Relaxed structures: Fm-3m PbSe(111) on P63/mmc MoS2(0001)

4 cells of PbSe(111) on 7 of MoS2(0001), with [01-1] along [5-4-10]; the film is strained by −3.4% and −3.4% in the plane and +4.3% along its normal. The learned potential PET-MAD placed the film on the substrate, for up to three pairs of terminations. DFT then relaxed up to 6 Å on each side of the interface, with the rest of the substrate held and the rest of the film rigid, and the same atoms of each slab alone.

The interface (28 Mo, 28 Pb, 56 S and 28 Se atoms), relaxed in r2SCAN+rVV10:
140
Lattice="-1.5874 8.2483 0 -6.3495 -5.4989 0 0 0 64" pbc="T T F"
S -6.351 -1.832 7.2
S -3.176 -1.832 7.2
S -4.763 0.918 7.2
S -1.589 0.918 7.2
S -6.351 3.667 7.2
S -3.176 3.667 7.2
S -1.589 6.417 7.2
Mo -6.352 -3.666 8.755
Mo -4.764 -0.916 8.755
Mo -1.59 -0.916 8.755
Mo -6.352 1.833 8.755
Mo -3.177 1.833 8.755
Mo -4.764 4.583 8.755
Mo -1.59 4.583 8.755
S -6.352 -1.831 10.311
S -3.177 -1.831 10.311
S -4.764 0.918 10.311
S -1.589 0.918 10.311
S -6.352 3.668 10.311
S -3.177 3.668 10.311
S -1.589 6.417 10.311
S -6.349 -3.666 13.361
S -4.762 -0.916 13.361
S -1.587 -0.916 13.361
S -6.349 1.833 13.361
S -3.175 1.833 13.361
S -4.762 4.582 13.361
S -1.587 4.582 13.361
Mo -6.349 -1.833 14.916
Mo -3.175 -1.833 14.916
Mo -4.762 0.916 14.916
Mo -1.587 0.916 14.916
Mo -6.349 3.666 14.916
Mo -3.175 3.666 14.916
Mo -1.587 6.415 14.916
S -6.349 -3.666 16.472
S -4.762 -0.916 16.472
S -1.587 -0.916 16.472
S -6.349 1.833 16.472
S -3.175 1.833 16.472
S -4.762 4.582 16.472
S -1.587 4.582 16.472
S -6.349 -1.833 19.562
S -3.175 -1.833 19.562
S -4.762 0.916 19.562
S -1.587 0.916 19.562
S -6.349 3.666 19.562
S -3.175 3.666 19.562
S -1.587 6.415 19.562
Mo -6.349 -3.666 21.118
Mo -4.762 -0.916 21.118
Mo -1.587 -0.916 21.118
Mo -6.349 1.833 21.118
Mo -3.175 1.833 21.118
Mo -4.762 4.582 21.118
Mo -1.587 4.582 21.118
S -6.349 -1.833 22.673
S -3.175 -1.833 22.673
S -4.762 0.916 22.673
S -1.587 0.916 22.673
S -6.349 3.666 22.673
S -3.175 3.666 22.673
S -1.587 6.415 22.673
S -6.354 -3.664 25.733
S -4.767 -0.917 25.738
S -1.589 -0.915 25.732
S -6.349 1.834 25.734
S -3.182 1.827 25.73
S -4.772 4.585 25.73
S -1.592 4.577 25.729
Mo -6.355 -1.839 27.291
Mo -3.176 -1.834 27.288
Mo -4.765 0.917 27.294
Mo -1.591 0.922 27.288
Mo -6.358 3.669 27.289
Mo -3.188 3.658 27.278
Mo -1.586 6.412 27.283
S -4.766 -0.918 28.848
S -1.579 -0.912 28.832
S -6.353 1.838 28.847
S -4.766 4.581 28.846
S -1.608 4.572 28.826
S -6.355 -3.666 28.854
S -3.179 1.834 28.852
Pb -2.944 -1.544 31.728
Pb -6.813 -0.089 31.73
Se -2.071 7.364 32.998
Se -4.387 0.501 33.073
Se -1.275 3.157 33.131
Se -5.273 4.479 33.196
Pb -2.878 4.949 34.839
Pb -5.266 -1.921 34.865
Pb -2.061 0.877 35.053
Pb -6.05 2.237 35.066
Se -6.028 -4.159 36.78
Se -2.847 -1.38 36.845
Se -3.66 2.711 36.755
Se -6.827 -0.02 36.865
Pb -4.445 0.43 38.636
Pb -1.27 3.179 38.636
Pb -5.239 4.554 38.636
Pb -2.064 7.304 38.636
Se -5.239 -1.861 40.486
Se -2.064 0.888 40.486
Se -6.032 2.263 40.486
Se -2.858 5.012 40.486
Pb -6.032 -4.152 42.336
Pb -2.858 -1.403 42.336
Pb -6.826 -0.028 42.336
Pb -3.651 2.721 42.336
Se -4.445 0.43 44.186
Se -1.27 3.179 44.186
Se -5.239 4.554 44.186
Se -2.064 7.304 44.186
Pb -5.239 -1.861 46.036
Pb -2.064 0.888 46.036
Pb -6.032 2.263 46.036
Pb -2.858 5.012 46.036
Se -6.032 -4.152 47.886
Se -2.858 -1.403 47.886
Se -6.826 -0.028 47.886
Se -3.651 2.721 47.886
Pb -4.445 0.43 49.736
Pb -1.27 3.179 49.736
Pb -5.239 4.554 49.736
Pb -2.064 7.304 49.736
Se -5.247 -1.887 51.531
Se -2.866 4.987 51.531
Se -2.051 0.918 51.64
Se -6.02 2.292 51.64
Pb -6.02 -4.121 53.352
Pb -3.639 2.753 53.352
Pb -2.845 -1.36 53.553
Pb -6.813 0.015 53.553
Se -4.449 0.427 55.248
Se -2.067 7.301 55.248
Se -1.255 3.216 55.441
Se -5.224 4.591 55.441
Pb -5.188 -1.715 56.816
Pb -2.807 5.159 56.816

The strained slab of Fm-3m PbSe(111) alone (28 Pb and 28 Se atoms), relaxed in r2SCAN+rVV10:
56
Lattice="-1.5874 8.2483 0 -6.3495 -5.4989 0 0 0 38.4" pbc="T T F"
Pb -2.912 -1.529 6.683
Pb -6.88 -0.155 6.683
Se -4.447 0.455 8.005
Se -2.066 7.329 8.005
Se -1.291 3.152 8.174
Se -5.26 4.527 8.174
Pb -5.269 -1.917 9.861
Pb -2.888 4.957 9.861
Pb -2.086 0.859 10.069
Pb -6.054 2.233 10.069
Se -6.049 -4.166 11.758
Se -3.668 2.707 11.758
Se -2.864 -1.387 11.867
Se -6.832 -0.013 11.867
Pb -4.458 0.428 13.65
Pb -1.283 3.178 13.65
Pb -5.252 4.552 13.65
Pb -2.077 7.302 13.65
Se -5.252 -1.863 15.5
Se -2.077 0.886 15.5
Se -6.045 2.261 15.5
Se -2.87 5.011 15.5
Pb -6.045 -4.154 17.35
Pb -2.87 -1.405 17.35
Pb -6.839 -0.03 17.35
Pb -3.664 2.719 17.35
Se -4.458 0.428 19.2
Se -1.283 3.178 19.2
Se -5.252 4.552 19.2
Se -2.077 7.302 19.2
Pb -5.252 -1.863 21.05
Pb -2.077 0.886 21.05
Pb -6.045 2.261 21.05
Pb -2.87 5.011 21.05
Se -6.045 -4.154 22.899
Se -2.87 -1.405 22.899
Se -6.839 -0.03 22.899
Se -3.664 2.719 22.899
Pb -4.458 0.428 24.749
Pb -1.283 3.178 24.749
Pb -5.252 4.552 24.749
Pb -2.077 7.302 24.749
Se -5.26 -1.888 26.544
Se -2.878 4.985 26.544
Se -2.064 0.916 26.654
Se -6.032 2.291 26.654
Pb -6.033 -4.123 28.366
Pb -3.652 2.751 28.366
Pb -2.858 -1.362 28.566
Pb -6.826 0.013 28.566
Se -4.461 0.425 30.261
Se -2.08 7.299 30.261
Se -1.268 3.214 30.455
Se -5.237 4.589 30.455
Pb -5.201 -1.717 31.83
Pb -2.82 5.157 31.83
